Relaxed surfaces of Dy2MgTiO6 (P21/c)

Miller indices refer to the conventional cell with roughly a = 5.3 Å, b = 5.6 Å, c = 9.2 Å, beta = 124.5°. A slab's termination, or an adsorbate's site, needn't be the most stable one. Unless it was free, the lattice is the bulk crystal's, which may come from another functional.

A (111) slab (16 Dy, 8 Mg, 48 O and 8 Ti atoms), relaxed in PBEsol:
80
Lattice="7.6606 0 0 -0.4702 10.7558 0 0 0 25.6778" pbc="T T F"
O 3.24 3.815 7.715
O -0.281 7.291 7.809
O 0.304 1.812 7.941
O 3.43 8.869 7.943
O 5.499 10.462 8.238
Dy 5.609 8.177 8.601
Mg -0.061 5.534 8.745
Dy 1.511 8.145 8.744
O 5.715 4.75 8.806
Ti 3.749 5.09 8.798
Ti 3.774 10.475 8.841
Mg 0.167 0.074 8.885
Dy 2.111 2.392 8.927
O 2.004 5.976 8.945
Dy 6.228 2.571 8.965
O 1.73 10.61 9.173
O 4.245 1.597 9.41
O 0.527 3.73 9.898
O 4.436 6.826 9.853
O 7.143 9.07 9.947
O 3.486 4.248 10.404
O 7.204 1.153 10.466
O 4.1 9.737 10.498
O -0.262 6.347 10.626
O 1.823 8.046 10.942
Dy 1.775 5.533 11.222
O 2.048 1.93 11.318
Dy 5.496 5.442 11.285
Mg 4.006 2.549 11.398
Ti 0.249 2.636 11.496
O 5.961 3.23 11.461
Mg 3.817 7.969 11.473
Dy 2.074 10.496 11.507
Ti -0.04 8.028 11.569
Dy 5.819 10.462 11.832
O 5.778 8.05 12.131
O 4.516 0.922 12.528
O 3.495 6.249 12.504
O 0.231 9.754 12.466
O 0.768 4.112 12.62
O 3.191 9.202 13.058
O 7.574 1.636 13.15
O 3.729 3.559 13.211
O 0.465 7.064 13.174
O 5.842 5.264 13.547
Dy 5.801 2.852 13.846
Ti 4 5.286 14.109
Dy 1.886 2.818 14.171
Mg 0.143 5.345 14.205
O 5.659 10.084 14.217
Ti 3.711 10.678 14.182
Mg 0.424 0.009 14.279
O 2.381 0.628 14.359
Dy 6.124 7.872 14.393
Dy 2.184 7.781 14.455
O 2.137 5.268 14.736
O 4.222 6.967 15.052
O 4.886 1.405 15.212
O -0.14 3.577 15.18
O 0.473 9.066 15.274
O 4.477 4.244 15.73
O 7.184 6.488 15.825
O 3.433 9.583 15.78
O 0.185 0.961 16.268
O 2.23 2.704 16.505
O 1.956 7.338 16.733
Dy 5.393 10.743 16.712
Dy 2.319 0.166 16.751
Mg 4.263 2.484 16.793
Ti 0.186 2.839 16.837
Dy 2.448 5.169 16.934
Mg 4.02 7.78 16.933
Ti 0.211 8.223 16.88
O 5.905 8.564 16.872
Dy 6.011 5.137 17.077
O 6.121 2.852 17.44
O 4.126 0.746 17.737
O 0.529 4.445 17.735
O 4.241 6.023 17.868
O 0.72 9.499 17.963

A (010) slab (8 Dy, 4 Mg, 24 O and 4 Ti atoms), relaxed in PBEsol:
40
Lattice="5.259 0 0 -0.044 7.5951 0 0 0 25.9703" pbc="T T F"
O 1.909 0.15 7.929
O 1.675 3.658 7.979
O 4.685 1.983 8.462
Dy 2.441 5.757 8.597
Mg 0.102 0.116 8.8
Ti 0.097 3.652 8.943
O 0.318 5.667 8.936
Dy 2.595 1.861 9.035
O 3.684 4.233 9.829
O 3.593 7.168 9.971
O 0.925 3.281 10.52
O 1.003 0.415 10.6
Dy 5.05 5.746 11.181
O 3.221 1.842 11.315
Mg 2.621 3.763 11.546
Ti 2.612 0.043 11.569
O 1.982 5.731 11.711
Dy 0.055 1.852 12.068
O 4.241 4.261 12.716
O 4.13 7.173 12.67
O 1.634 0.463 13.254
O 1.523 3.376 13.3
Dy 2.662 5.649 13.903
O 4.633 1.934 14.259
Ti 5.219 3.841 14.401
Mg -0.031 7.561 14.424
O 0.569 5.639 14.655
Dy 2.442 1.949 14.789
O 3.611 4.213 15.371
O 3.533 7.079 15.45
O 0.985 3.371 15.999
O 1.076 0.436 16.142
Dy 5.202 5.658 16.936
O 2.97 1.87 17.035
Ti 2.704 7.449 17.027
Mg 2.71 3.914 17.17
Dy 5.092 1.959 17.373
O 2.034 5.781 17.508
O 4.516 3.947 18.042
O 4.283 7.456 17.991

A (11-3) slab (16 Dy, 8 Mg, 48 O and 8 Ti atoms), relaxed in PBEsol:
80
Lattice="7.6606 0 0 0.4098 10.8013 0 0 0 25.7809" pbc="T T F"
O 7.328 0.916 7.995
O 3.872 4.715 7.983
O 0.263 6.255 8.035
O 3.883 10.068 7.954
O 6.062 8.278 8.209
Dy 5.912 10.511 8.712
Mg 3.82 2.892 8.794
Mg 4.107 8.255 8.778
Dy 2.016 10.649 8.776
O 1.916 2.08 8.928
Ti 7.7 7.828 8.946
Ti 7.625 2.456 8.982
O 5.891 3.168 8.971
Dy 5.868 5.366 8.957
Dy 2.228 5.583 9.039
O 2.065 8.056 9.179
O 0.619 4.18 9.821
O 7.65 9.64 9.843
O 4.209 6.509 9.908
O 4.417 1.147 10.038
O 7.115 6.917 10.411
O 4.603 9.216 10.54
O 7.426 1.727 10.65
O 3.541 3.823 10.609
O 1.999 0.009 10.935
Dy 1.856 2.499 11.291
Dy 5.485 2.623 11.388
O 5.841 4.825 11.507
Mg 0.205 5.348 11.484
O 2.146 6.054 11.464
Dy 2.644 8.252 11.544
Ti 3.877 0.042 11.568
Ti 3.966 5.477 11.58
Mg 0.454 10.726 11.551
Dy 6.235 8.348 11.832
O 6.139 10.725 12.181
O 3.554 1.676 12.539
O 4.536 7.083 12.547
O 0.718 8.915 12.48
O 0.791 3.821 12.743
O 3.669 9.7 13.038
O 0.497 1.043 13.242
O 7.584 6.437 13.234
O 3.742 4.605 13.301
O 5.981 2.795 13.6
Dy 5.885 5.172 13.949
Ti 0.173 2.677 14.213
Mg 4.006 2.794 14.23
Dy 1.816 5.268 14.237
Ti 0.494 8.043 14.201
O 2.314 7.466 14.317
Mg 4.255 8.172 14.297
O 6.28 8.695 14.273
Dy 6.226 0.096 14.393
Dy 2.194 0.22 14.489
O 2.052 2.71 14.846
O 4.284 0.992 15.131
O 7.517 4.304 15.241
O 0.919 9.697 15.172
O 5.006 6.603 15.37
O 7.294 1.572 15.742
O 4.471 3.881 15.938
O 7.912 7.011 15.873
O 3.841 9.341 15.96
O 2.395 5.465 16.602
Dy 2.232 7.937 16.742
Ti 4.086 0.263 16.799
Ti 4.42 5.692 16.835
Dy 6.253 8.154 16.824
O 6.229 10.352 16.81
O 2.134 0.639 16.852
Dy 2.444 2.871 17.005
Mg 0.353 5.265 17.003
Mg 0.64 10.628 16.987
Dy 6.209 3.009 17.069
O 6.058 5.242 17.572
O 4.197 7.265 17.746
O 4.383 1.803 17.786
O 0.577 3.452 17.827
O 0.588 8.805 17.798

A (10-1) slab (8 Dy, 4 Mg, 24 O and 4 Ti atoms), relaxed in PBEsol:
40
Lattice="5.5703 0 0 0 7.5952 0 0 0 25.3363" pbc="T T F"
O 4.818 3.992 7.841
O 4.586 7.449 7.94
O 2.929 1.88 8.302
Dy 5.225 2.044 8.735
Mg 2.958 3.853 8.674
Dy 0.189 5.719 8.665
Ti 2.956 0.103 8.787
O 2.443 5.787 8.931
O 1.128 0.491 9.68
O 1.113 3.432 9.846
O 3.744 0.336 10.425
O 3.923 3.345 10.41
O 5.249 5.669 10.731
Dy 2.347 1.93 11.18
Mg 5.556 0.025 11.346
Ti 5.551 3.806 11.394
Dy 3.101 5.735 11.421
O 0.205 1.987 11.986
O 1.581 4.367 12.368
O 1.671 7.158 12.418
O 4.456 4.311 12.919
O 4.366 7.102 12.968
O 2.99 1.887 13.35
Ti 2.766 0.068 13.942
Dy 0.316 5.734 13.915
Mg 2.771 3.849 13.99
Dy 5.132 1.944 14.157
O 2.464 5.8 14.605
O 1.138 0.528 14.926
O 0.958 3.538 14.911
O 3.898 0.442 15.49
O 3.913 3.383 15.656
O 5.229 5.682 16.406
Ti 0.171 3.771 16.55
Dy 2.44 1.83 16.601
Mg 0.173 0.021 16.662
Dy 2.974 5.75 16.671
O 0.144 1.993 17.034
O 1.801 4.02 17.396
O 2.033 7.477 17.495
